Relaxed point defects in Ag4HgGe2S7 (Cc)

Each is one defect in a periodic cell, named by the atoms that it adds and removes. Nearby atoms may have rearranged, and its site needn't be the most stable one. Unless it was free, the lattice is the bulk crystal's, which may come from another functional.

One interstitial S atom (Ag24Ge12Hg6S43, charge -1, atomic moments summing to 0.7 μB), loosely relaxed in r2SCAN:
85
Lattice="-0.5418 0 10.571 8.8105 -10.2268 0.0219 8.8105 10.2268 0.0219" pbc="T T T"
S 11.593 -5.6 0.25
S 2.814 -2.322 0.271
S 11.794 1.174 0.262
Ag 3.476 2.198 0.429
Ag 12.584 5.576 0.637
Ag 12.581 -1.202 0.732
S 6.918 -8.09 1.027
S 6.711 -1.438 0.989
S 6.834 5.472 1.009
S 10.603 -2.494 1.642
S 1.747 0.817 1.641
S 10.723 4.279 1.728
Hg 7.524 -5.733 1.872
Hg 6.932 0.79 1.87
Hg 7.379 7.751 1.979
Ge 2.296 -1.252 2.106
Ge 11.389 2.22 2.147
Ge 11.213 -4.554 2.152
S 4.829 2.542 2.531
S 5.414 -4.438 2.571
S 14.25 -0.943 2.638
Ge 6.269 4.236 2.841
Ge 5.948 -2.322 2.902
Ge 14.963 1.15 2.907
S 8.02 2.542 3.028
S 9.552 -5.588 3.297
S 9.527 7.911 3.303
S 13.018 -4.509 3.518
S 10.068 1.151 3.536
S 4.08 -1.211 3.639
S 13.191 2.364 3.632
Ag 9.937 -8.193 3.717
Ag 9.767 -1.418 3.71
Ag 9.644 5.193 3.795
S 7.626 -8.842 4.52
S 7.431 -1.934 4.506
Ag 4.647 1.148 4.641
S 7.269 5.324 4.585
Ag 4.695 -5.538 4.814
Ag 13.46 -2.398 4.791
Ag 8.597 -4.058 5.169
Ag 8.461 9.321 5.198
S 11.446 -1.15 5.61
S 2.651 2.372 5.63
Ag 8.258 3.161 5.635
S 11.371 5.677 5.621
Ag 12.288 -5.377 5.749
Ag 11.983 1.348 5.715
Ag 3.385 -2.145 5.913
S 6.475 1.308 6.342
S 6.633 -5.544 6.383
S 15.338 -2.219 6.458
Hg 7.12 -8.063 7.041
S 10.346 -4.26 6.979
S 1.49 -0.848 6.957
Hg 7.217 -1.052 7.097
S 10.224 2.588 7.062
Hg 7.218 5.555 7.318
Ge 10.877 -2.181 7.445
Ge 2.013 1.244 7.372
Ge 10.861 4.652 7.488
S 5.152 -2.432 7.737
S 13.841 0.932 7.707
S 5.033 4.385 7.774
Ge 5.735 -4.548 8.15
Ge 14.5 -1.151 8.206
Ge 5.645 2.27 8.171
S 9.168 -7.953 8.518
S 9.252 -1.064 8.537
S 9.286 5.712 8.69
S 3.777 1.133 8.904
S 12.682 4.572 8.947
Ag 9.355 -5.303 9.001
S 12.617 -2.228 8.994
Ag 9.342 8.407 9.071
Ag 9.361 1.605 9.233
Ag 4.294 -1.251 9.845
S 7.088 -4.74 9.887
S 15.84 -1.387 9.941
S 6.993 2.006 9.881
Ag 13.349 2.174 9.903
Ag 4.369 5.643 9.992
Ag 8.422 -2.667 10.328
Ag 8.276 -9.485 10.378
Ag 8.285 4.12 10.565

One interstitial Ag atom (Ag25Ge12Hg6S42, charge +1), loosely relaxed in r2SCAN:
85
Lattice="-0.5418 0 10.571 8.8105 -10.2268 0.0219 8.8105 10.2268 0.0219" pbc="T T T"
S 11.714 -5.705 0.282
S 11.647 1.07 0.348
S 2.863 -2.366 0.418
Ag 3.66 2.115 0.591
Ag 12.556 -1.327 0.707
Ag 12.564 5.452 0.653
Ag 15.415 -1.205 0.93
S 6.803 -1.28 1.027
S 6.728 5.371 0.983
S 15.567 2.122 1.122
S 10.578 -2.562 1.639
S 1.734 0.862 1.626
S 10.558 4.26 1.644
Hg 7.395 -5.678 1.814
Hg 7.454 1.07 1.876
Ge 11.078 -4.65 2.09
Ge 11.106 2.187 2.146
Hg 8.191 6.907 2.136
Ge 2.384 -1.154 2.17
S 5.333 2.358 2.517
S 5.363 -4.338 2.56
S 14.082 -0.859 2.821
Ge 6.009 -2.227 2.876
Ge 5.921 4.449 2.889
Ge 14.698 1.262 3.003
S 9.455 -5.678 3.234
S 9.476 1.181 3.326
S 9.679 8.093 3.545
S 12.855 -4.674 3.614
S 4.177 -1.057 3.64
Ag 9.747 -8.313 3.735
Ag 9.764 -1.496 3.714
S 12.843 2.408 3.692
Ag 9.793 4.904 3.908
S 7.439 -1.951 4.542
S 7.346 4.858 4.534
S 7.389 -8.603 4.57
Ag 4.636 -5.509 4.754
Ag 13.259 -2.509 4.782
Ag 4.575 1.285 4.759
Ag 8.539 -4.145 5.12
Ag 8.419 2.654 5.238
Ag 8.365 9.645 5.199
S 11.385 -1.074 5.591
S 2.521 2.401 5.603
S 11.342 5.747 5.642
Ag 3.419 -2.08 5.846
Ag 12.201 1.321 5.903
Ag 12.275 -5.479 5.986
S 15.289 -2.181 6.204
S 6.545 -5.508 6.361
S 6.495 1.271 6.357
S 1.476 -0.789 6.859
S 10.297 -4.241 6.951
S 10.272 2.563 6.977
Hg 7.122 -1.154 7.126
Hg 7.205 -7.887 7.17
Hg 7.194 5.773 7.233
Ge 10.801 -2.155 7.4
Ge 2.015 1.271 7.404
Ge 10.864 4.62 7.454
S 5.048 -2.445 7.811
S 13.919 0.998 7.78
S 5.139 4.405 7.85
Ge 14.506 -1.128 8
Ge 5.696 -4.551 8.175
Ge 5.696 2.26 8.183
S 9.179 -1.122 8.55
S 9.208 -7.977 8.643
S 9.266 5.699 8.615
S 12.618 -2.127 8.894
S 3.803 1.163 8.906
Ag 9.472 -5.29 9.047
S 12.648 4.533 8.951
Ag 9.803 8.356 9.016
Ag 9.467 1.503 9.065
S 7.275 8.666 9.489
S 7.131 -4.834 9.837
S 7.104 1.911 9.849
Ag 13.094 -4.39 9.94
Ag 4.319 -1.186 9.975
Ag 13.164 2.161 10.002
Ag 8.331 4.023 10.322
Ag 8.255 -2.662 10.403
Ag 8.19 -9.593 10.459

One interstitial Hg atom (Ag24Ge12Hg7S42, charge +2), loosely relaxed in r2SCAN:
85
Lattice="-0.5418 0 10.571 8.8105 -10.2268 0.0219 8.8105 10.2268 0.0219" pbc="T T T"
S 11.776 -5.699 0.154
S 2.848 -2.338 0.294
S 11.714 1.115 0.339
Ag 3.774 2.153 0.632
Ag 12.589 -1.236 0.654
Ag 12.468 5.549 0.82
S 6.757 -1.123 0.938
S 15.666 2.062 1.066
S 6.906 5.538 1.094
S 1.814 0.861 1.563
Hg 7.147 -5.75 1.692
S 10.675 -2.546 1.673
S 10.555 4.241 1.746
Hg 7.493 7.952 1.834
Hg 7.529 1.228 1.923
Ge 11.268 -4.628 1.97
Ge 2.321 -1.211 2.087
Ge 11.161 2.181 2.164
S 5.411 2.444 2.536
S 14.233 -0.985 2.596
S 5.379 -4.293 2.656
Ge 5.986 -2.13 2.74
S 9.542 -5.757 2.942
Ge 14.799 1.135 2.905
Ge 6.059 4.548 2.893
S 9.576 1.058 3.316
S 9.508 8.033 3.315
S 12.959 -4.58 3.595
S 4.112 -1.104 3.58
Ag 9.888 -8.419 3.719
S 12.956 2.272 3.664
Ag 9.771 -1.569 3.765
Ag 9.782 5.419 3.799
S 7.376 -1.701 4.426
S 7.494 -8.637 4.464
S 7.487 4.712 4.57
Ag 13.487 -2.282 4.728
Ag 4.66 1.189 4.714
Ag 13.436 4.517 4.835
Hg 9.505 -4.392 4.944
Ag 8.534 2.512 5.237
Ag 8.556 9.616 5.181
Ag 6.829 -3.708 5.549
S 11.425 -1.172 5.61
S 2.617 2.378 5.567
S 11.428 5.746 5.667
Ag 3.509 -2.094 5.834
Ag 12.455 -5.541 5.885
Ag 12.264 1.257 5.889
S 15.39 -2.118 6.342
S 6.55 1.152 6.375
S 6.422 -5.792 6.633
S 1.578 -0.823 6.89
S 10.384 2.545 6.973
Hg 7.308 5.734 7.032
Hg 7.34 -8.507 7.066
S 10.474 -4.291 7.152
Ge 2.116 1.251 7.379
Ge 10.934 -2.128 7.504
Hg 7.177 -1.11 7.495
Ge 10.869 4.628 7.46
S 5.096 -2.487 7.809
S 13.915 0.897 7.82
S 5.244 4.38 7.781
Ge 14.545 -1.213 8.195
Ge 5.771 2.251 8.152
Ge 5.619 -4.625 8.346
S 9.233 -8.002 8.534
S 9.235 5.646 8.604
S 9.351 -1.088 8.678
S 3.851 1.217 8.908
S 12.695 -2.297 8.993
Ag 9.538 8.302 8.958
Ag 9.337 -5.455 9.083
Ag 9.516 1.644 9.103
S 12.572 4.554 9.107
S 7.158 1.926 9.841
S 7.191 8.724 9.81
S 7.157 -4.668 9.931
Ag 4.252 -1.117 9.906
Ag 13.228 2.184 9.962
Ag 4.572 5.559 9.955
Ag 8.299 -9.577 10.401
Ag 8.282 4.102 10.461
Ag 8.244 -2.487 10.568

One interstitial Hg atom (Ag24Ge12Hg7S42, charge +1, atomic moments summing to 0.7 μB), loosely relaxed in r2SCAN:
85
Lattice="-0.5418 0 10.571 8.8105 -10.2268 0.0219 8.8105 10.2268 0.0219" pbc="T T T"
S 11.826 -5.71 0.156
S 2.836 -2.378 0.288
S 11.696 1.089 0.353
Ag 12.56 -1.27 0.723
Ag 3.759 2.144 0.651
Ag 12.513 5.517 0.795
S 6.753 -1.162 0.889
S 15.614 2.129 1.074
S 6.903 5.505 1.065
S 1.794 0.835 1.551
S 10.632 -2.607 1.679
S 10.571 4.237 1.724
Hg 7.442 7.928 1.792
Hg 7.425 -5.71 1.873
Hg 7.504 1.139 1.914
Ge 11.248 -4.694 1.983
Ge 2.271 -1.24 2.063
Ge 11.16 2.176 2.17
S 5.413 2.418 2.548
S 5.443 -4.307 2.583
S 14.23 -0.975 2.626
Ge 5.958 -2.119 2.714
Ge 14.801 1.153 2.899
Ge 6.047 4.534 2.874
S 9.669 -5.944 2.976
S 9.555 1.099 3.329
S 9.455 8.016 3.29
S 4.056 -1.131 3.535
S 12.977 -4.561 3.577
Ag 9.764 -1.488 3.743
S 12.943 2.266 3.686
Ag 9.949 -8.512 3.767
Ag 9.766 5.406 3.766
S 7.271 -1.515 4.378
S 7.505 -8.639 4.459
S 7.474 4.732 4.553
Ag 4.638 -5.633 4.732
Ag 4.661 1.143 4.715
Ag 13.461 -2.281 4.767
Hg 9.491 -4.091 4.916
Ag 8.489 2.53 5.247
Ag 8.555 9.615 5.169
Ag 6.811 -3.608 5.496
S 2.653 2.365 5.598
S 11.41 5.744 5.641
S 11.413 -1.17 5.67
Ag 12.408 -5.485 5.847
Ag 3.528 -2.101 5.816
Ag 12.274 1.239 5.915
S 15.399 -2.114 6.358
S 6.546 1.127 6.397
S 6.417 -5.731 6.556
S 1.588 -0.826 6.876
S 10.365 2.536 6.959
Hg 7.265 5.714 7.048
Hg 7.341 -8.381 7.06
S 10.605 -4.351 7.288
Ge 2.114 1.246 7.398
Ge 10.854 4.621 7.435
Hg 7.207 -1.148 7.506
Ge 10.967 -2.199 7.552
S 5.09 -2.492 7.815
S 13.947 0.929 7.832
S 5.222 4.347 7.763
Ge 14.57 -1.184 8.208
Ge 5.778 2.235 8.166
Ge 5.623 -4.637 8.31
S 9.247 -7.984 8.553
S 9.229 5.651 8.581
S 9.367 -1.127 8.7
S 3.853 1.206 8.924
Ag 9.561 8.31 8.946
S 12.741 -2.241 9.054
Ag 9.523 1.625 9.095
S 12.557 4.555 9.062
Ag 9.328 -5.408 9.152
S 7.234 8.76 9.811
S 7.102 -4.759 9.943
Ag 4.226 -1.134 9.891
S 7.163 1.918 9.856
Ag 4.56 5.612 9.908
Ag 13.186 2.204 9.968
Ag 8.222 -9.487 10.439
Ag 8.315 4.083 10.424
Ag 8.234 -2.591 10.539

One interstitial Ge atom (Ag24Ge13Hg6S42, charge +4), relaxed in r2SCAN:
85
Lattice="-0.5418 0 10.571 8.8105 -10.2268 0.0219 8.8105 10.2268 0.0219" pbc="T T T"
S 11.533 1.109 0.197
S 11.821 -5.769 0.324
S 2.859 -2.515 0.424
Ag 12.502 -1.165 0.685
Ag 12.539 5.301 0.695
S 6.502 -1.39 0.98
S 15.649 2.101 1.015
S 6.894 5.619 0.981
Ag 3.69 2.25 1.266
S 10.55 -2.572 1.515
Hg 7.495 8.257 1.514
S 10.462 4.212 1.646
Hg 7.542 -5.728 1.715
S 1.807 0.716 1.662
Hg 7.983 0.23 1.938
Ge 11.13 -4.62 2.054
Ge 11.156 2.17 2.065
Ge 2.269 -1.363 2.187
S 5.415 -4.575 2.547
S 14.217 -0.91 2.519
Ge 5.981 4.797 2.752
Ge 5.869 -2.447 2.875
Ge 14.813 1.213 2.865
S 5.498 2.607 3.025
S 9.54 -5.673 3.229
S 9.301 7.949 3.251
S 9.635 1.139 3.375
S 12.901 -4.396 3.606
S 12.927 2.319 3.566
Ag 10.002 5.526 3.64
Ag 9.771 -8.283 3.655
Ag 10.252 -1.726 3.765
S 3.945 -1.598 3.776
S 7.579 -1.971 4.272
S 7.432 -8.684 4.502
Ag 13.215 -2.006 4.571
S 7.255 4.857 4.678
Ag 13.319 4.655 4.785
Ag 9.018 3.076 4.876
Ag 8.605 -4.206 5.145
Ag 8.4 9.531 5.055
Ag 4.181 0.349 5.184
Ge 5.647 3.302 5.278
S 2.601 2.318 5.561
S 11.3 5.774 5.749
S 11.347 -0.92 5.769
Ag 12.413 -5.566 5.919
Ag 12.307 1.504 5.852
S 6.509 -5.463 6.307
S 15.182 -2.042 6.261
S 6.266 1.406 6.331
Ag 3.316 -2.211 6.55
Hg 7.466 -1.836 6.744
S 1.395 -0.693 6.828
S 10.477 -4.306 6.891
Hg 7.091 -7.882 7.026
S 10.255 2.514 6.984
Hg 7.813 6.58 7.292
Ge 10.915 -2.2 7.488
Ge 1.935 1.363 7.451
Ge 10.87 4.548 7.516
S 13.867 1.029 7.835
S 5.356 4.434 7.771
S 5.292 -2.425 7.976
Ge 5.728 -4.61 8.212
Ge 14.466 -1.066 8.167
Ge 5.539 2.277 8.337
S 9.114 -1.295 8.516
S 9.078 -7.906 8.565
S 9.334 5.573 8.804
Ag 9.65 -5.38 8.981
S 12.66 -2.218 9.012
Ag 1.115 -1.712 9.032
Ag 9.171 1.401 8.971
S 12.685 4.482 8.966
S 3.608 1.325 9.051
S 7.308 8.778 9.61
S 7.261 -4.958 9.774
Ag 3.994 -1.051 9.828
Ag 4.447 5.663 9.883
S 6.898 1.844 9.974
Ag 13.146 2.122 10.068
Ag 8.155 3.935 10.395
Ag 8.278 -9.47 10.467
Ag 8.062 -2.683 10.469

One interstitial Ge atom (Ag24Ge13Hg6S42, charge +2), relaxed in r2SCAN:
85
Lattice="-0.5418 0 10.571 8.8105 -10.2268 0.0219 8.8105 10.2268 0.0219" pbc="T T T"
S 11.637 1.132 0.238
S 11.698 -5.735 0.314
S 2.848 -2.364 0.321
Ag 12.497 -1.223 0.623
Ag 12.536 5.481 0.649
Ag 3.694 2.149 0.853
S 6.871 5.704 0.929
S 6.744 -1.312 1.026
S 15.639 2.129 1.09
S 10.571 -2.546 1.589
S 1.759 0.823 1.683
S 10.575 4.263 1.685
Hg 7.521 0.972 1.83
Hg 7.439 8.2 1.802
Hg 7.504 -5.733 1.858
Ge 11.119 -4.606 2.093
Ge 2.268 -1.266 2.112
Ge 11.146 2.185 2.087
S 5.416 -4.436 2.529
S 14.135 -0.917 2.547
S 5.511 2.517 2.606
Ge 6.048 4.707 2.675
Ge 5.97 -2.317 2.856
Ge 14.772 1.195 2.914
S 9.531 -5.625 3.317
S 9.553 1.106 3.253
S 9.417 7.972 3.292
S 12.956 -4.507 3.55
S 4.042 -1.325 3.62
S 12.899 2.295 3.636
Ag 9.871 -1.588 3.74
Ag 9.721 5.455 3.687
Ag 9.75 -8.273 3.758
S 7.418 -8.793 4.546
S 7.446 -1.828 4.454
S 7.322 4.824 4.537
Ag 4.617 -5.614 4.706
Ag 13.418 -2.225 4.686
Ag 8.9 2.907 4.874
Ag 8.509 -4.026 5.148
Ge 5.455 3.12 5.168
Ag 8.504 9.489 5.197
Ag 4.297 0.459 5.29
S 11.417 -1.055 5.611
S 11.346 5.695 5.598
S 2.579 2.297 5.652
Ag 12.166 -5.433 5.908
Ag 12.263 1.345 5.906
Ag 3.395 -2.218 6.003
S 6.536 -5.503 6.326
S 15.307 -2.14 6.342
S 6.431 1.248 6.462
S 1.507 -0.827 6.94
S 10.274 2.552 6.93
S 10.283 -4.22 6.959
Hg 7.158 -7.903 7.075
Hg 7.326 -1.637 7.061
Hg 7.238 5.894 7.337
Ge 10.876 -2.147 7.421
Ge 10.856 4.604 7.432
Ge 1.968 1.252 7.5
S 5.101 -2.467 7.843
S 13.913 0.987 7.819
S 5.163 4.393 7.838
Ge 5.675 -4.614 8.178
Ge 14.507 -1.12 8.17
Ge 5.626 2.25 8.323
S 9.205 -1.123 8.545
S 9.139 -7.945 8.615
S 9.293 5.647 8.661
S 12.631 -2.208 8.937
S 12.629 4.502 8.948
Ag 9.387 1.523 8.988
Ag 9.526 8.344 9.047
Ag 9.479 -5.296 9.056
S 3.734 1.211 9.056
S 7.124 -4.871 9.828
S 7.164 8.769 9.773
S 7.112 1.979 9.913
Ag 13.129 -4.504 9.991
Ag 4.285 -1.141 9.963
Ag 13.216 2.174 10.025
Ag 8.207 -2.68 10.413
Ag 8.242 -9.518 10.486
Ag 8.234 4.143 10.491

One interstitial Ge atom (Ag24Ge13Hg6S42, charge +3, atomic moments summing to 0.8 μB), loosely relaxed in r2SCAN:
85
Lattice="-0.5418 0 10.571 8.8105 -10.2268 0.0219 8.8105 10.2268 0.0219" pbc="T T T"
S 11.717 -5.765 0.316
S 11.649 1.137 0.254
S 2.832 -2.44 0.377
Ag 12.506 -1.21 0.649
Ag 12.569 5.42 0.69
S 6.627 -1.39 0.956
Ag 3.722 2.182 1.026
S 6.905 5.703 0.976
S 15.657 2.108 1.081
S 10.576 -2.549 1.542
Hg 7.67 0.732 1.742
S 1.771 0.777 1.694
S 10.57 4.257 1.702
Hg 7.482 8.323 1.666
Hg 7.551 -5.736 1.764
Ge 11.129 -4.602 2.067
Ge 11.148 2.18 2.106
Ge 2.275 -1.304 2.152
S 5.447 -4.51 2.549
S 14.161 -0.894 2.548
Ge 6 4.772 2.695
Ge 5.937 -2.38 2.839
S 5.58 2.543 2.785
Ge 14.794 1.211 2.92
S 9.539 -5.622 3.281
S 9.545 1.111 3.284
S 9.351 8.013 3.299
S 12.926 -4.43 3.576
S 12.909 2.282 3.646
Ag 9.747 5.521 3.646
Ag 9.743 -8.221 3.704
Ag 9.993 -1.582 3.705
S 4.02 -1.447 3.689
S 7.52 -1.86 4.341
S 7.443 -8.762 4.549
S 7.291 4.791 4.608
Ag 4.609 -5.615 4.737
Ag 13.387 -2.118 4.657
Ag 8.96 2.887 4.956
Ag 8.566 -4.094 5.136
Ge 5.549 3.209 5.141
Ag 4.265 0.429 5.206
Ag 8.475 9.517 5.251
S 11.397 -1.019 5.65
S 2.571 2.274 5.626
S 11.323 5.649 5.634
Ag 12.346 -5.563 5.911
Ag 12.31 1.362 5.93
Ag 3.362 -2.286 6.11
S 6.547 -5.472 6.327
S 15.269 -2.084 6.32
S 6.362 1.42 6.382
S 10.416 -4.294 6.888
Hg 7.404 -1.872 6.86
S 1.509 -0.795 6.936
Hg 7.173 -7.866 7.036
S 10.298 2.49 7.005
Hg 7.402 6.086 7.313
Ge 10.912 -2.194 7.421
Ge 1.976 1.283 7.511
Ge 10.871 4.553 7.472
S 5.154 -2.475 7.869
S 13.94 1.028 7.855
S 5.23 4.505 7.903
Ge 5.704 -4.617 8.211
Ge 14.486 -1.087 8.174
Ge 5.585 2.345 8.341
S 9.16 -1.255 8.491
S 9.123 -7.963 8.626
S 9.338 5.628 8.722
Ag 9.547 -5.364 8.959
S 12.643 -2.205 8.968
Ag 9.356 1.372 9.034
S 12.661 4.505 8.965
Ag 9.653 8.319 9.03
S 3.715 1.271 9.088
S 7.231 8.722 9.695
S 7.21 -4.919 9.808
Ag 4.147 -1.166 9.858
S 7.082 1.991 9.915
Ag 13.152 -4.5 10.049
Ag 13.227 2.188 10.043
Ag 8.166 -2.693 10.436
Ag 8.246 -9.548 10.491
Ag 8.262 4.121 10.487

S in place of one Ag atom (Ag23Ge12Hg6S43, charge +1), loosely relaxed in r2SCAN:
84
Lattice="-0.5418 0 10.571 8.8105 -10.2268 0.0219 8.8105 10.2268 0.0219" pbc="T T T"
S 2.826 -2.246 0.32
S 11.609 1.206 0.28
S 11.673 -5.916 0.616
Ag 12.566 5.608 0.635
Ag 12.55 -1.126 0.651
S 6.71 -1.523 0.915
S 6.615 5.52 1.025
S 15.637 2.162 1.052
S 4.392 1.507 1.403
Hg 7.53 -5.588 1.632
S 10.603 -2.483 1.593
Hg 7.985 0.438 1.602
S 10.603 4.389 1.702
Hg 7.416 7.855 1.701
S 2.36 1.102 1.768
Ge 11.153 2.304 2.115
Ge 11.075 -4.544 2.188
Ge 2.413 -1.189 2.176
S 5.409 -4.458 2.552
S 14.222 -0.95 2.559
Ge 6.013 -2.36 2.888
Ge 14.822 1.169 2.874
Ge 5.798 4.65 2.913
S 5.423 2.319 2.962
S 9.416 8.23 3.225
S 9.372 -5.47 3.332
S 9.507 1.278 3.282
Ag 9.743 -8.026 3.613
S 12.926 2.256 3.634
Ag 9.821 -1.485 3.71
S 4.117 -1.347 3.71
Ag 9.629 5.504 3.72
S 12.803 -4.451 3.755
S 7.493 -8.727 4.467
S 7.451 -1.872 4.49
S 7.333 4.858 4.505
Ag 13.434 -2.076 4.721
Ag 13.36 4.556 4.724
Ag 4.575 0.711 5.045
Ag 8.443 2.704 5.207
Ag 8.374 -4.073 5.308
Ag 8.393 9.536 5.266
S 2.635 2.237 5.5
S 11.363 -1.028 5.624
S 11.324 5.705 5.592
Ag 12.21 1.362 5.936
Ag 12.123 -5.598 5.958
Ag 3.397 -2.198 6.067
S 6.473 -5.578 6.313
S 15.323 -2.186 6.383
S 6.573 1.212 6.439
S 1.451 -0.865 6.908
S 10.276 -4.202 6.968
S 10.245 2.55 6.993
Hg 7.215 -7.95 7.083
Hg 7.141 5.611 7.133
Hg 7.233 -1.209 7.178
Ge 2.048 1.206 7.33
Ge 10.872 -2.135 7.443
Ge 10.811 4.628 7.429
S 5.161 -2.5 7.836
S 13.947 0.958 7.781
S 5.071 4.326 7.794
Ge 5.704 -4.639 8.175
Ge 14.519 -1.166 8.183
Ge 5.662 2.207 8.216
S 9.289 -7.872 8.49
S 9.253 -1.115 8.627
S 9.186 5.676 8.583
S 3.757 1.16 8.855
S 12.639 -2.234 8.978
S 12.611 4.554 8.959
Ag 9.469 8.274 9.004
Ag 9.933 -5.289 9.141
Ag 9.259 1.582 9.096
S 7.299 -5.019 9.687
Ag 4.247 -1.12 9.828
S 7.173 8.886 9.83
Ag 12.915 -4.704 9.888
S 6.973 2.092 10.018
Ag 13.204 2.154 9.95
Ag 8.094 -9.237 10.194
Ag 8.314 -2.83 10.364
Ag 8.235 4.232 10.525

S in place of one Ge atom (Ag24Ge11Hg6S43, charge +2), relaxed in r2SCAN:
84
Lattice="-0.5418 0 10.571 8.8105 -10.2268 0.0219 8.8105 10.2268 0.0219" pbc="T T T"
S 2.873 -2.297 0.289
S 11.611 -5.735 0.35
S 11.685 1.081 0.389
Ag 12.505 -1.317 0.643
Ag 3.923 2.286 0.59
Ag 12.547 5.564 0.632
S 15.603 2.139 1.05
S 6.87 -1.267 1.136
S 6.77 5.553 1.11
S 1.876 0.916 1.529
S 10.615 -2.57 1.733
S 10.66 4.303 1.74
Hg 7.397 -5.662 1.803
Hg 7.471 1.191 1.792
Hg 7.441 7.964 1.802
Ge 2.35 -1.166 2.092
Ge 11.104 -4.659 2.195
Ge 11.126 2.209 2.191
S 5.368 -4.32 2.544
S 14.164 -0.985 2.546
S 5.401 2.455 2.655
Ge 14.754 1.142 2.859
Ge 5.984 -2.207 2.952
Ge 5.989 4.59 2.96
S 9.508 8.015 3.236
S 9.436 -5.671 3.306
S 9.484 1.178 3.318
Ag 9.687 -8.286 3.52
Ag 9.671 -1.454 3.747
S 4.099 -1.064 3.653
S 12.923 2.247 3.699
S 12.869 -4.629 3.752
Ag 9.778 5.394 3.777
S 7.439 -8.863 4.475
S 7.408 -2.024 4.636
S 7.458 4.891 4.586
Ag 4.582 -5.58 4.656
Ag 13.443 -2.278 4.703
Ag 4.559 1.383 4.885
Ag 8.409 9.361 5.131
Ag 8.586 -4.176 5.229
Ag 8.444 2.654 5.205
S 11.391 -1.169 5.598
S 2.284 2.228 5.574
S 11.408 5.813 5.641
Ag 3.439 -2.039 5.941
Ag 12.174 1.214 5.931
Ag 12.31 -5.751 5.992
S 6.502 -5.485 6.306
S 15.329 -2.201 6.377
S 6.54 1.263 6.434
S 1.432 -0.706 6.833
Hg 6.827 -7.926 6.859
S 10.319 2.612 6.931
S 10.386 -4.335 6.978
Hg 7.208 -1.117 7.182
Hg 7.152 5.606 7.185
S 1.856 1.252 7.32
Ge 10.88 -2.243 7.443
Ge 10.866 4.683 7.436
S 5.114 -2.435 7.843
S 13.826 0.891 7.877
S 5.124 4.284 7.906
Ge 5.696 -4.556 8.18
Ge 14.523 -1.216 8.201
S 9.06 -8.06 8.276
Ge 5.827 2.188 8.349
S 9.263 -1.202 8.609
S 9.243 5.748 8.568
Ag 9.455 -5.483 8.984
S 12.652 -2.301 8.974
Ag 9.654 1.445 8.993
S 12.646 4.557 8.962
Ag 9.562 8.385 8.963
S 4.127 1.059 9.213
S 7.18 -4.839 9.808
S 7.2 8.806 9.81
S 7.422 2.085 9.91
Ag 13.138 2.22 10.006
Ag 4.34 5.569 10.015
Ag 4.456 -1.262 10.074
Ag 8.311 -9.46 10.408
Ag 8.267 -2.677 10.53
Ag 8.338 4.34 10.529

S in place of one Ge atom (Ag24Ge11Hg6S43, charge +1, atomic moments summing to 0.8 μB), loosely relaxed in r2SCAN:
84
Lattice="-0.5418 0 10.571 8.8105 -10.2268 0.0219 8.8105 10.2268 0.0219" pbc="T T T"
S 11.608 -5.745 0.344
S 2.873 -2.294 0.284
S 11.687 1.078 0.39
Ag 12.514 -1.323 0.629
Ag 3.923 2.269 0.628
Ag 12.552 5.564 0.624
S 6.886 -1.275 1.147
S 15.618 2.141 1.059
S 6.769 5.555 1.109
S 1.872 0.905 1.531
S 10.605 -2.56 1.718
S 10.663 4.3 1.732
Hg 7.399 -5.659 1.815
Hg 7.483 1.193 1.777
Hg 7.447 7.971 1.813
Ge 2.35 -1.171 2.091
Ge 11.101 -4.645 2.173
Ge 11.119 2.202 2.182
S 5.367 -4.322 2.547
S 14.168 -0.977 2.544
S 5.415 2.448 2.677
Ge 14.746 1.152 2.86
Ge 5.984 -2.212 2.954
Ge 5.985 4.59 2.958
S 9.515 8.007 3.238
S 9.444 -5.66 3.301
S 9.481 1.182 3.325
Ag 9.661 -8.276 3.501
S 12.865 -4.628 3.739
S 4.101 -1.07 3.653
S 12.913 2.256 3.691
Ag 9.691 -1.455 3.754
Ag 9.776 5.379 3.771
S 7.42 -8.843 4.477
S 7.412 -2.009 4.631
S 7.451 4.902 4.586
Ag 4.577 -5.586 4.66
Ag 13.431 -2.272 4.699
Ag 4.558 1.382 4.906
Ag 8.392 9.378 5.112
Ag 8.581 -4.167 5.222
Ag 8.453 2.672 5.21
S 11.386 -1.155 5.611
S 2.273 2.218 5.562
S 11.401 5.819 5.639
Ag 3.43 -2.03 5.945
Ag 12.193 1.23 5.924
Ag 12.308 -5.756 5.98
S 6.509 -5.485 6.307
S 15.323 -2.201 6.376
S 6.548 1.27 6.446
S 1.412 -0.701 6.829
Hg 6.833 -7.932 6.879
S 10.331 2.617 6.927
S 10.386 -4.342 6.971
Hg 7.207 -1.119 7.173
Hg 7.15 5.607 7.192
S 1.869 1.25 7.329
Ge 10.876 -2.25 7.438
Ge 10.866 4.686 7.432
S 5.115 -2.44 7.842
S 13.823 0.888 7.889
S 5.124 4.275 7.902
Ge 5.694 -4.562 8.173
Ge 14.52 -1.216 8.201
S 9.056 -8.054 8.277
Ge 5.833 2.184 8.371
S 9.259 -1.21 8.606
S 9.245 5.755 8.568
Ag 9.446 -5.486 8.979
S 12.652 -2.312 8.969
Ag 9.661 1.429 8.977
S 12.643 4.555 8.956
Ag 9.553 8.391 8.963
S 4.153 1.046 9.25
S 7.17 -4.856 9.808
S 7.193 8.796 9.815
S 7.443 2.094 9.914
Ag 13.145 2.234 10.024
Ag 4.336 5.561 10.018
Ag 4.475 -1.287 10.083
Ag 8.307 -9.463 10.395
Ag 8.259 -2.692 10.512
Ag 8.332 4.352 10.53
